Relaxed structures: Pm-3m CsBr(110) on Pn-3m Cu2O(110)

1 cell of CsBr(110) on 1 of Cu2O(110), with [001] along [001]; the film is strained by −0.7% and −0.7% in the plane and +0.6% along its normal. The learned potential PET-MAD placed the film on the substrate, for up to three pairs of terminations. DFT then relaxed up to 6 Å on each side of the interface, with the rest of the substrate held and the rest of the film rigid, and the same atoms of each slab alone.

The interface (6 Br, 6 Cs, 32 Cu and 16 O atoms), relaxed in r2SCAN+rVV10:
60
Lattice="4.2398 0 0 0 5.996 0 0 0 53.76" pbc="T T F"
Cu 1.817 3.002 7.036
O 2.245 0.005 7.718
O 0.049 3.002 7.689
Cu 3.363 1.411 7.847
Cu 3.365 4.595 7.851
Cu 1.143 0.005 9.165
Cu 0.923 2.997 9.352
O 0.05 0.005 10.665
Cu 3.24 1.518 10.708
O 2.153 3.004 10.732
Cu 3.244 4.486 10.703
Cu 1.06 0 12.187
Cu 1.06 2.998 12.187
O 2.12 0 13.686
Cu 3.18 1.499 13.686
O 0 2.998 13.686
Cu 3.18 4.497 13.686
Cu 1.06 0 15.185
Cu 1.06 2.998 15.185
O 0 0 16.684
Cu 3.18 1.499 16.684
O 2.12 2.998 16.684
Cu 3.18 4.497 16.684
Cu 1.06 0 18.183
Cu 1.06 2.998 18.183
O 2.12 0 19.682
Cu 3.18 1.499 19.682
O 0 2.998 19.682
Cu 3.18 4.497 19.682
Cu 1.06 0 21.181
Cu 1.06 2.998 21.181
O 0 0 22.68
Cu 3.18 1.499 22.68
O 2.12 2.998 22.68
Cu 3.18 4.497 22.68
Cu 1.06 0 24.179
Cu 1.06 2.998 24.179
O 2.168 0.004 25.629
Cu 3.225 1.509 25.634
Cu 3.225 4.497 25.634
O 0.051 3.003 25.709
Cu 0.961 0.007 27.02
Cu 0.987 3.008 27.306
O 4.02 0.013 28.442
Cu 2.95 1.529 28.433
Cu 2.947 4.496 28.434
O 1.957 3.011 28.866
Cu 1.224 0.02 29.629
Cs 0.14 3.022 31.291
Br 2.261 0.025 31.673
Br 2.234 3.027 34.527
Cs 0.114 0.029 34.61
Br 2.229 0.03 37.584
Cs 0.109 3.028 37.584
Cs 0.109 0.03 40.621
Br 2.229 3.028 40.621
Br 2.22 0.028 43.672
Cs 0.119 3.036 43.666
Cs 0.11 0.029 46.692
Br 2.229 3.024 46.706

The strained slab of Pm-3m CsBr(110) alone (6 Br and 6 Cs atoms), relaxed in r2SCAN+rVV10:
12
Lattice="4.2398 0 0 0 5.996 0 0 0 28.8" pbc="T T F"
Br 2.233 0.028 6.788
Cs 0.12 3.03 6.801
Cs 0.103 0.033 9.836
Br 2.228 3.031 9.825
Br 2.228 0.033 12.891
Cs 0.108 3.03 12.891
Cs 0.108 0.033 15.928
Br 2.228 3.03 15.928
Br 2.22 0.031 18.979
Cs 0.119 3.039 18.973
Cs 0.11 0.032 21.999
Br 2.228 3.026 22.012
